Relaxed point defects in Hf2Rh (I4/mmm)

Each is one defect in a periodic cell, named by the atoms that it adds and removes. Nearby atoms may have rearranged, and its site needn't be the most stable one. Unless it was free, the lattice is the bulk crystal's, which may come from another functional.

One Hf vacancy (Hf35Rh18, net moment 3.8 μB), relaxed in r2SCAN:
53
Lattice="-9.7365 0 0 0 -9.7365 0 0 0 10.5796" pbc="T T T"
Rh -6.51 -6.51 0.022
Rh -3.227 -6.51 0.022
Rh 0 -6.5 0.005
Rh -6.51 -3.227 0.022
Rh -3.227 -3.227 0.022
Rh 0 -3.236 0.005
Rh -6.5 0 0.005
Rh -3.236 0 0.005
Hf -8.117 -8.117 1.621
Hf -1.62 -8.117 1.621
Hf -4.868 -4.868 1.634
Hf -8.117 -1.62 1.621
Hf -1.62 -1.62 1.621
Hf -4.868 -8.127 1.654
Hf -8.127 -4.868 1.654
Hf -1.61 -4.868 1.654
Hf -4.868 -1.61 1.654
Hf -6.5 -6.5 3.627
Hf -3.236 -6.5 3.627
Hf -6.5 -3.236 3.627
Hf -3.236 -3.236 3.627
Hf 0 -6.507 3.68
Hf 0 -3.23 3.68
Hf -6.507 0 3.68
Hf -3.23 0 3.68
Rh -8.061 -8.061 5.312
Rh -4.868 -8.126 5.255
Rh -1.675 -8.061 5.312
Rh -8.126 -4.868 5.255
Rh -4.868 -4.868 5.263
Rh -1.611 -4.868 5.255
Rh -8.061 -1.675 5.312
Rh -1.675 -1.675 5.312
Rh -4.868 -1.611 5.255
Hf 0 0 6.775
Hf -6.491 -6.491 6.929
Hf -3.245 -6.491 6.929
Hf 0 -6.491 6.925
Hf -6.491 -3.245 6.929
Hf -3.245 -3.245 6.929
Hf 0 -3.245 6.925
Hf -6.491 0 6.925
Hf -3.245 0 6.925
Hf -8.123 -8.123 8.908
Hf -4.868 -8.113 8.937
Hf -1.613 -8.123 8.908
Hf -8.113 -4.868 8.937
Hf -4.868 -4.868 8.946
Hf -1.624 -4.868 8.937
Hf -8.123 -1.613 8.908
Hf -4.868 -1.624 8.937
Hf -1.613 -1.613 8.908
Rh 0 0 10.544
